Relaxed structures: Zr(0001) on Zr-ended SrZrO3(010) (orthorhombic perovskite structure)

The metal film is strained to fit the substrate, and the learned potential PET-MAD placed it. DFT then relaxed the substrate's upper half and the film's two nearest planes, with the rest of the film rigid.

The interface (48 O, 16 Sr and 76 Zr atoms), relaxed in r2SCAN+rVV10:
140
Lattice="11.5522 0 0 0 11.6486 0 0 0 27.6" pbc="T T F"
O 3.299 2.742 5.5
O 9.075 2.742 5.5
O 5.365 5.655 5.5
O 11.141 5.655 5.5
O 3.299 8.567 5.5
O 9.075 8.567 5.5
O 5.365 11.479 5.5
O 11.141 11.479 5.5
Sr 2.988 0.253 5.641
Sr 8.764 0.253 5.641
Sr 5.677 3.165 5.641
Sr 11.453 3.165 5.641
Sr 2.988 6.077 5.641
Sr 8.764 6.077 5.641
Sr 5.677 8.989 5.641
Sr 11.453 8.989 5.641
O 1.195 1.72 7.201
O 6.971 1.72 7.201
O 1.693 4.632 7.201
O 7.469 4.632 7.201
O 1.195 7.544 7.201
O 6.971 7.544 7.201
O 1.693 10.456 7.201
O 7.469 10.456 7.201
Zr 0.006 0.031 7.485
Zr 5.783 0.031 7.485
Zr 2.882 2.943 7.485
Zr 8.658 2.943 7.485
Zr 0.006 5.855 7.485
Zr 5.783 5.855 7.485
Zr 2.882 8.767 7.485
Zr 8.658 8.767 7.485
O 4.122 1.245 7.846
O 9.898 1.245 7.846
O 4.542 4.157 7.846
O 10.319 4.157 7.846
O 4.122 7.069 7.846
O 9.898 7.069 7.846
O 4.542 9.982 7.846
O 10.319 9.982 7.846
Sr 11.527 2.817 9.512
Sr 8.642 5.582 9.54
Sr 2.888 5.785 9.533
Sr 5.741 8.537 9.516
Sr 8.822 11.471 9.54
Sr 5.758 2.827 9.566
O 2.426 2.899 9.633
O 8.234 3.058 9.608
O 0.433 5.537 9.57
O 6.283 5.901 9.55
O 2.432 8.823 9.582
O 8.197 8.971 9.6
O 0.332 11.503 9.607
Sr 2.8 11.539 9.612
O 6.369 0.208 9.691
Sr 0.062 8.926 9.694
O 10.092 1.401 10.938
O 4.293 7.232 10.927
O 10.095 7.203 10.915
O 4.344 4.354 10.966
O 4.381 10.201 11.035
Zr 11.482 5.875 11.506
Zr 8.724 8.518 11.535
O 4.652 1.633 11.636
Zr 8.781 2.815 11.611
O 10.439 4.1 11.609
Zr 5.639 5.824 11.584
Zr 5.762 11.493 11.619
Zr 2.965 2.973 11.653
Zr 3.02 8.631 11.657
O 9.803 10.283 11.664
Zr 11.478 0.109 11.785
O 1.923 1.032 11.781
O 1.677 6.894 11.779
O 6.899 7.635 11.823
O 7.503 4.643 11.865
O 1.17 9.884 11.948
O 7.269 1.718 12.589
O 1.426 4.186 12.699
O 7.174 10.34 12.801
Zr 2.722 0.391 13.699
Zr 5.357 2.222 13.725
Zr 10.952 3.91 13.866
Zr 7.791 4.931 13.936
Zr 1.769 6.378 13.907
Zr 6.779 7.878 13.944
Zr 9.172 10.359 13.901
Zr 0.825 9.539 13.984
Zr 8.438 1.858 14.477
Zr 10.041 7.186 14.526
Zr 2.459 3.384 14.569
Zr 4.801 5.416 14.649
Zr 5.966 10.908 14.559
Zr 11.356 0.867 14.724
Zr 3.787 8.697 14.691
Zr 4.659 0.904 16.716
Zr 6.925 3.231 16.715
Zr 0.833 4.79 16.749
Zr 7.932 0.074 16.816
Zr 9.371 5.345 16.803
Zr 6.479 6.316 16.826
Zr 0.351 7.862 16.775
Zr 8.562 8.657 16.781
Zr 2.405 10.321 16.79
Zr 1.71 1.635 16.923
Zr 10.159 2.491 16.91
Zr 3.179 6.905 16.896
Zr 10.834 10.719 16.858
Zr 5.567 9.274 16.967
Zr 3.984 3.897 17.071
Zr 3.045 0.209 19.474
Zr 11.517 0.986 19.474
Zr 8.436 1.762 19.474
Zr 5.356 2.539 19.474
Zr 2.275 3.315 19.474
Zr 10.747 4.092 19.474
Zr 7.666 4.868 19.474
Zr 4.586 5.645 19.474
Zr 1.505 6.422 19.474
Zr 9.976 7.198 19.474
Zr 6.896 7.975 19.474
Zr 3.815 8.751 19.474
Zr 0.735 9.528 19.474
Zr 9.206 10.305 19.474
Zr 6.126 11.081 19.474
Zr 4.842 0.727 22.043
Zr 1.762 1.503 22.043
Zr 10.233 2.28 22.043
Zr 7.153 3.056 22.043
Zr 4.072 3.833 22.043
Zr 0.992 4.61 22.043
Zr 9.463 5.386 22.043
Zr 6.383 6.163 22.043
Zr 3.302 6.939 22.043
Zr 0.221 7.716 22.043
Zr 8.693 8.492 22.043
Zr 5.612 9.269 22.043
Zr 2.532 10.046 22.043
Zr 11.003 10.822 22.043
Zr 7.923 11.599 22.043

The substrate's slab alone (48 O, 16 Sr and 16 Zr atoms), relaxed in r2SCAN+rVV10:
80
Lattice="11.5522 0 0 0 11.6486 0 0 0 27.6" pbc="T T F"
O 3.299 2.742 5.5
O 9.075 2.742 5.5
O 5.365 5.655 5.5
O 11.141 5.655 5.5
O 3.299 8.567 5.5
O 9.075 8.567 5.5
O 5.365 11.479 5.5
O 11.141 11.479 5.5
Sr 2.988 0.253 5.641
Sr 8.764 0.253 5.641
Sr 5.677 3.165 5.641
Sr 11.453 3.165 5.641
Sr 2.988 6.077 5.641
Sr 8.764 6.077 5.641
Sr 5.677 8.989 5.641
Sr 11.453 8.989 5.641
O 1.195 1.72 7.201
O 6.971 1.72 7.201
O 1.693 4.632 7.201
O 7.469 4.632 7.201
O 1.195 7.544 7.201
O 6.971 7.544 7.201
O 1.693 10.456 7.201
O 7.469 10.456 7.201
Zr 0.006 0.031 7.485
Zr 5.783 0.031 7.485
Zr 2.882 2.943 7.485
Zr 8.658 2.943 7.485
Zr 0.006 5.855 7.485
Zr 5.783 5.855 7.485
Zr 2.882 8.767 7.485
Zr 8.658 8.767 7.485
O 4.122 1.245 7.846
O 9.898 1.245 7.846
O 4.542 4.157 7.846
O 10.319 4.157 7.846
O 4.122 7.069 7.846
O 9.898 7.069 7.846
O 4.542 9.982 7.846
O 10.319 9.982 7.846
O 0.41 0.016 9.581
O 6.196 0.054 9.581
O 8.25 2.935 9.582
O 2.471 2.981 9.582
O 0.415 5.845 9.583
O 6.193 5.879 9.58
O 2.471 8.795 9.582
O 8.25 8.766 9.583
Sr 5.718 2.821 9.714
Sr 11.491 2.811 9.715
Sr 2.948 5.736 9.714
Sr 8.725 5.729 9.717
Sr 5.716 8.647 9.717
Sr 11.492 8.637 9.714
Sr 2.944 11.56 9.723
Sr 8.727 11.551 9.712
O 4.29 1.409 11.308
O 10.062 1.392 11.315
O 4.378 4.321 11.304
O 10.156 4.303 11.309
O 4.288 7.232 11.311
O 10.062 7.217 11.314
O 4.376 10.145 11.306
O 10.155 10.128 11.308
Zr 2.826 2.894 11.527
Zr 8.602 2.879 11.53
Zr 0.061 5.789 11.531
Zr 5.84 5.803 11.529
Zr 2.825 8.714 11.53
Zr 8.601 8.705 11.53
Zr 0.062 11.612 11.53
Zr 5.84 11.627 11.528
O 1.383 1.502 11.786
O 7.291 4.422 11.813
O 1.379 7.331 11.802
O 7.153 7.332 11.846
O 7.287 10.245 11.818
O 7.151 1.509 11.854
O 1.51 4.417 11.874
O 1.51 10.243 11.864

The strained film alone (60 Zr atoms), relaxed in r2SCAN+rVV10:
60
Lattice="11.5522 0 0 0 11.6486 0 0 0 27.6" pbc="T T F"
Zr 3.002 0.301 14.357
Zr 11.472 1.051 14.396
Zr 8.386 1.816 14.394
Zr 5.302 2.614 14.361
Zr 2.248 3.397 14.391
Zr 10.714 4.172 14.39
Zr 7.62 4.932 14.409
Zr 4.538 5.726 14.384
Zr 1.474 6.491 14.353
Zr 9.935 7.262 14.383
Zr 6.855 8.048 14.383
Zr 3.776 8.827 14.393
Zr 0.695 9.603 14.418
Zr 9.152 10.378 14.376
Zr 6.079 11.158 14.385
Zr 7.825 0.107 16.812
Zr 4.738 0.901 16.799
Zr 1.67 1.668 16.808
Zr 10.14 2.462 16.806
Zr 7.049 3.22 16.81
Zr 3.982 4.005 16.814
Zr 0.893 4.778 16.808
Zr 9.373 5.555 16.817
Zr 6.286 6.341 16.804
Zr 3.19 7.107 16.805
Zr 0.124 7.873 16.818
Zr 8.603 8.661 16.807
Zr 5.522 9.434 16.814
Zr 2.444 10.235 16.807
Zr 10.891 10.989 16.814
Zr 3.045 0.209 19.474
Zr 11.517 0.986 19.474
Zr 8.436 1.762 19.474
Zr 5.356 2.539 19.474
Zr 2.275 3.315 19.474
Zr 10.747 4.092 19.474
Zr 7.666 4.868 19.474
Zr 4.586 5.645 19.474
Zr 1.505 6.422 19.474
Zr 9.976 7.198 19.474
Zr 6.896 7.975 19.474
Zr 3.815 8.751 19.474
Zr 0.735 9.528 19.474
Zr 9.206 10.305 19.474
Zr 6.126 11.081 19.474
Zr 4.842 0.727 22.043
Zr 1.762 1.503 22.043
Zr 10.233 2.28 22.043
Zr 7.153 3.056 22.043
Zr 4.072 3.833 22.043
Zr 0.992 4.61 22.043
Zr 9.463 5.386 22.043
Zr 6.383 6.163 22.043
Zr 3.302 6.939 22.043
Zr 0.221 7.716 22.043
Zr 8.693 8.492 22.043
Zr 5.612 9.269 22.043
Zr 2.532 10.046 22.043
Zr 11.003 10.822 22.043
Zr 7.923 11.599 22.043

The substrate's slab alone (48 O, 16 Sr and 16 Zr atoms), relaxed in r2SCAN+rVV10:
80
Lattice="11.5522 0 0 0 11.6486 0 0 0 27.6" pbc="T T F"
O 3.299 2.742 5.5
O 9.075 2.742 5.5
O 5.365 5.655 5.5
O 11.141 5.655 5.5
O 3.299 8.567 5.5
O 9.075 8.567 5.5
O 5.365 11.479 5.5
O 11.141 11.479 5.5
Sr 2.988 0.253 5.641
Sr 8.764 0.253 5.641
Sr 5.677 3.165 5.641
Sr 11.453 3.165 5.641
Sr 2.988 6.077 5.641
Sr 8.764 6.077 5.641
Sr 5.677 8.989 5.641
Sr 11.453 8.989 5.641
O 1.195 1.72 7.201
O 6.971 1.72 7.201
O 1.693 4.632 7.201
O 7.469 4.632 7.201
O 1.195 7.544 7.201
O 6.971 7.544 7.201
O 1.693 10.456 7.201
O 7.469 10.456 7.201
Zr 0.006 0.031 7.485
Zr 5.783 0.031 7.485
Zr 2.882 2.943 7.485
Zr 8.658 2.943 7.485
Zr 0.006 5.855 7.485
Zr 5.783 5.855 7.485
Zr 2.882 8.767 7.485
Zr 8.658 8.767 7.485
O 4.122 1.245 7.846
O 9.898 1.245 7.846
O 4.542 4.157 7.846
O 10.319 4.157 7.846
O 4.122 7.069 7.846
O 9.898 7.069 7.846
O 4.542 9.982 7.846
O 10.319 9.982 7.846
O 0.416 0.055 9.582
O 6.192 0.056 9.582
O 2.471 2.968 9.582
O 8.247 2.969 9.582
O 0.416 5.88 9.582
O 6.192 5.88 9.582
O 2.471 8.793 9.582
O 8.247 8.793 9.582
Sr 5.709 2.79 9.712
Sr 11.485 2.789 9.712
Sr 2.952 5.703 9.711
Sr 8.728 5.703 9.711
Sr 5.709 8.614 9.712
Sr 11.485 8.614 9.712
Sr 2.953 11.527 9.711
Sr 8.729 11.527 9.711
O 4.255 1.385 11.313
O 10.031 1.385 11.312
O 4.404 4.296 11.314
O 10.18 4.296 11.315
O 4.255 7.209 11.313
O 10.031 7.21 11.313
O 4.404 10.12 11.314
O 10.18 10.12 11.314
Zr 2.824 2.888 11.532
Zr 8.6 2.888 11.532
Zr 0.068 5.801 11.533
Zr 5.844 5.801 11.533
Zr 2.824 8.713 11.532
Zr 8.6 8.713 11.531
Zr 0.068 11.625 11.533
Zr 5.844 11.625 11.533
O 1.321 1.575 11.839
O 7.097 1.575 11.839
O 1.568 4.484 11.838
O 7.344 4.484 11.838
O 1.321 7.399 11.839
O 7.097 7.399 11.839
O 1.567 10.308 11.838
O 7.343 10.308 11.838

The strained film alone (60 Zr atoms), relaxed in r2SCAN+rVV10:
60
Lattice="11.5522 0 0 0 11.6486 0 0 0 27.6" pbc="T T F"
Zr 11.196 0.593 14.16
Zr 8.115 1.37 14.16
Zr 5.035 2.147 14.16
Zr 1.954 2.923 14.16
Zr 10.426 3.7 14.16
Zr 7.345 4.476 14.16
Zr 4.264 5.253 14.16
Zr 1.184 6.029 14.16
Zr 9.655 6.806 14.16
Zr 6.575 7.582 14.16
Zr 3.494 8.359 14.16
Zr 0.414 9.136 14.16
Zr 8.885 9.912 14.16
Zr 5.805 10.689 14.16
Zr 2.724 11.465 14.16
Zr 4.474 0.406 16.589
Zr 1.393 1.182 16.589
Zr 9.865 1.959 16.589
Zr 6.784 2.735 16.589
Zr 3.704 3.512 16.589
Zr 0.623 4.288 16.589
Zr 9.095 5.065 16.589
Zr 6.014 5.842 16.589
Zr 2.934 6.618 16.589
Zr 11.405 7.395 16.589
Zr 8.325 8.171 16.589
Zr 5.244 8.948 16.589
Zr 2.163 9.725 16.589
Zr 10.635 10.501 16.589
Zr 7.554 11.278 16.589
Zr 11.222 0.55 19.256
Zr 8.141 1.326 19.256
Zr 5.061 2.103 19.256
Zr 1.98 2.879 19.256
Zr 10.452 3.656 19.256
Zr 7.371 4.433 19.256
Zr 4.291 5.209 19.256
Zr 1.21 5.986 19.256
Zr 9.681 6.762 19.256
Zr 6.601 7.539 19.256
Zr 3.52 8.315 19.256
Zr 0.44 9.092 19.256
Zr 8.911 9.868 19.256
Zr 5.831 10.645 19.256
Zr 2.75 11.422 19.256
Zr 4.547 0.291 21.825
Zr 1.467 1.067 21.825
Zr 9.938 1.844 21.825
Zr 6.858 2.62 21.825
Zr 3.777 3.397 21.825
Zr 0.697 4.174 21.825
Zr 9.168 4.95 21.825
Zr 6.088 5.727 21.825
Zr 3.007 6.503 21.825
Zr 11.479 7.28 21.825
Zr 8.398 8.056 21.825
Zr 5.317 8.833 21.825
Zr 2.237 9.61 21.825
Zr 10.708 10.386 21.825
Zr 7.628 11.163 21.825
